Crystal record: Rb3K3OS2 (Fmm2)

Rb3K3OS2 was derived from Cs6OTe2 (Fm-3m; itself a constructed crystal) by replacing Cs by Rb, then replacing 50% of the Rb by K in an ordered pattern, then replacing Te by S.

Method
We optimised the atoms and lattice with plane-wave r2SCAN, keeping the symmetry. For comparison we relaxed it with the hybrid HSE06 and PBEsol.

Computing times, on virtual CPUs of a shared AMD EPYC server
Method | k-points | One run
r2SCAN | 4×4×4 | 58 s on 1 CPU
PBEsol | 4×4×4 | 36 s on 1 CPU
r2SCAN+D3(BJ)-ATM | 4×4×4 | 28 s on 1 CPU
DD-RSH-CAM | 3×3×3 | 2.2 min on 1 CPU
HSE06 | 2×2×2 | 42 s on 1 CPU
One run is the wall time to compute the 9-atom cell from scratch, at fixed geometry with those k-points, plus any analysis of its bands, orbitals and charges, which differs between methods. One run of DD-RSH-CAM leaves out the run for its permittivity. Semilocal runs correct the energies, forces and stresses of HSE06 for a coarse k-mesh, and a single run's time leaves them out.

A machine-learned potential finds that this structure, once disturbed, distorts and gains at least 65 meV per atom. The formation energy's elemental references include the S8 molecule. The HSE06 k-mesh is coarse, which can put its gap about 0.05 eV off.

Properties
Band gap (eV): r2SCAN gives 2.09, HSE06 gives 2.40, PBEsol gives 1.58
Formation energy (eV/atom): r2SCAN gives −1.124, HSE06 gives −0.953, PBEsol gives −0.967
Volume per atom (Å³): r2SCAN gives 29.03, HSE06 gives 29.76, PBEsol gives 28.40
Harmonic-mean electron mass (m_e): r2SCAN gives 0.383, HSE06 gives 0.368, PBEsol gives 0.318

In r2SCAN the gap is direct; the valence edge is mainly S p; the conduction edge is mainly K s and Rb s. The hybrid DD-RSH-CAM in a DFT program disagrees on the band gap, giving 3.55 eV.

Stability
At 0 K, r2SCAN finds it unstable, with imaginary vibration at the zone centre (down to 45i cm⁻¹).

Structure
data_Rb3K3OS2
_symmetry_space_group_name_H-M 'Fmm2'
_symmetry_Int_Tables_number 42
_cell_length_a 10.05
_cell_length_b 10.229
_cell_length_c 10.168
_cell_angle_alpha 90
_cell_angle_beta 90
_cell_angle_gamma 90
loop_
_atom_site_label
_atom_site_fract_x
_atom_site_fract_y
_atom_site_fract_z
O1 0 0 0.0025
S1 0.25 0.25 0.251
Rb1 0.2472 0 0.4987
K1 0 0 0.2421
Rb2 0 0 0.7514
K2 0 0.2393 0.0023